Relaxed structures: InP/Hg0.25Cd0.75S0.375Se0.625 on InP(110)

Each layer is strained to the substrate's lattice, and an alloy is one quasirandom cell.

Bulk Hg0.25Cd0.75S0.375Se0.625, strained in its (110) plane (12 Cd, 4 Hg, 6 S and 10 Se atoms), relaxed in r2SCAN+rVV10:
32
Lattice="8.3226 0 0 0 11.77 0 0 0 8.7584" pbc="T T T"
Cd 4.223 0.002 1.09
Cd 8.259 0.126 1.093
S 2.063 4.327 1.087
S 6.261 4.308 1.091
Hg 4.165 5.777 1.088
Hg 8.32 5.822 1.088
Se 2.047 10.32 1.085
S 6.276 10.31 1.089
Hg 2.021 2.943 3.231
Cd 6.243 8.938 3.208
S 8.274 1.448 3.269
Se 4.208 1.463 3.266
Cd 6.307 3.043 3.289
Se 4.202 7.28 3.271
Se 8.283 7.291 3.273
Hg 2.084 8.86 3.294
Cd 4.173 0.068 5.48
Cd 8.305 0.187 5.478
Se 2.067 4.341 5.489
S 6.261 4.331 5.474
Cd 4.227 5.839 5.471
Cd 8.261 5.872 5.47
Se 2.045 10.324 5.497
Se 6.275 10.282 5.475
Se 4.184 1.481 7.685
S 8.292 1.463 7.682
Cd 2.013 2.946 7.727
Cd 6.303 3.03 7.656
Se 4.187 7.29 7.668
Se 8.298 7.299 7.665
Cd 2.082 8.847 7.67
Cd 6.244 8.923 7.735

A superlattice of the two layers (24 Cd, 8 Hg, 32 In, 32 P, 12 S and 20 Se atoms), relaxed in r2SCAN:
128
Lattice="8.3226 0 0 0 11.77 0 0 0 34.162" pbc="T T T"
P 6.25 4.451 1.041
P 2.075 10.369 1.047
P 6.246 10.363 1.046
In 4.165 0.008 1.147
In 8.318 0.033 1.082
P 2.073 4.456 1.062
In 4.164 5.869 1.126
In 8.32 5.884 1.161
P 0.001 1.558 3.122
In 2.079 3.029 3.149
In 6.244 3.025 3.133
P 4.16 7.449 3.121
P 0.001 7.455 3.148
In 2.079 8.925 3.13
In 6.243 8.92 3.131
P 4.16 1.563 3.152
In 4.162 0.085 5.224
In 8.322 0.081 5.205
P 2.081 4.502 5.229
P 6.241 4.5 5.216
In -0.001 5.97 5.22
In 4.161 5.976 5.206
P 2.082 10.384 5.221
P 6.24 10.382 5.222
P 4.162 1.563 7.297
P 8.321 1.558 7.288
In 2.079 3.03 7.306
In 6.242 3.033 7.298
P -0.001 7.447 7.292
P 4.162 7.445 7.288
In 2.081 8.915 7.299
In 6.242 8.917 7.303
In -0.001 0.093 9.375
In 4.162 0.09 9.372
P 2.079 4.502 9.388
P 6.243 4.501 9.384
In -0.001 5.972 9.364
In 4.162 5.971 9.364
P 2.08 10.392 9.375
P 6.242 10.39 9.384
P 4.16 1.563 11.446
P 4.16 7.449 11.438
P 0.001 7.452 11.433
P 0.001 1.558 11.461
In 2.079 3.032 11.472
In 6.243 3.028 11.467
In 2.081 8.924 11.455
In 6.242 8.92 11.466
In 4.162 0.112 13.535
In 4.162 5.962 13.502
In 8.322 5.959 13.489
P 2.083 10.404 13.534
P 6.24 10.404 13.547
In 0 0.107 13.56
P 2.081 4.496 13.565
P 6.242 4.498 13.555
P 8.319 7.442 15.545
P 4.168 1.537 15.622
In 2.076 2.953 15.604
In 6.247 2.968 15.598
P 4.167 7.439 15.569
In 2.08 8.865 15.556
In 6.245 8.881 15.582
P 8.316 1.524 15.663
Hg 4.164 5.917 17.492
Hg 8.321 5.923 17.463
Cd 4.22 0.013 17.619
Cd 8.266 0.072 17.729
S 2.074 4.338 17.712
S 6.251 4.325 17.731
S 6.256 10.223 17.727
Se 2.069 10.235 17.79
Hg 2.031 2.865 19.811
Se 4.213 1.376 19.876
S 8.274 1.377 19.921
Cd 6.302 2.974 19.895
Se 4.215 7.132 19.898
Se 8.271 7.137 19.866
Cd 6.242 8.795 19.854
Hg 2.084 8.663 19.996
Cd 8.302 0.101 22.12
Se 2.062 4.23 22.106
S 6.26 4.221 22.113
Cd 4.224 5.719 22.115
Cd 8.259 5.764 22.093
Se 2.043 10.235 22.122
Se 6.274 10.195 22.087
Cd 4.173 11.751 22.094
Se 4.183 1.373 24.318
S 8.293 1.362 24.332
Cd 2.016 2.845 24.348
Cd 6.299 2.925 24.299
Se 4.186 7.196 24.297
Se 8.297 7.204 24.287
Cd 2.081 8.754 24.298
Cd 6.243 8.831 24.348
Cd 8.259 0.018 26.499
S 2.06 4.245 26.46
S 6.262 4.223 26.484
Hg 4.166 5.696 26.485
Hg 8.317 5.753 26.489
Se 2.048 10.214 26.485
S 6.271 10.209 26.473
Cd 4.219 11.678 26.496
Hg 2.023 2.858 28.587
Cd 6.244 8.831 28.586
Se 4.205 1.37 28.675
S 8.276 1.361 28.665
Cd 6.304 2.951 28.677
Se 4.203 7.177 28.687
Se 8.286 7.19 28.697
Hg 2.089 8.764 28.701
Se 6.278 10.192 30.847
Cd 8.309 0.092 30.867
Se 2.061 4.221 30.875
S 6.267 4.224 30.879
Cd 4.221 5.71 30.877
Cd 8.27 5.765 30.899
Se 2.042 10.228 30.904
Cd 4.171 11.733 30.888
Se 4.168 7.253 33.041
Se 4.176 1.427 33.089
S 8.307 1.397 33.084
Cd 6.31 3.015 33.132
Se 8.315 7.265 33.077
Cd 2.012 2.96 33.202
Cd 2.085 8.89 33.178
Cd 6.237 8.911 33.159
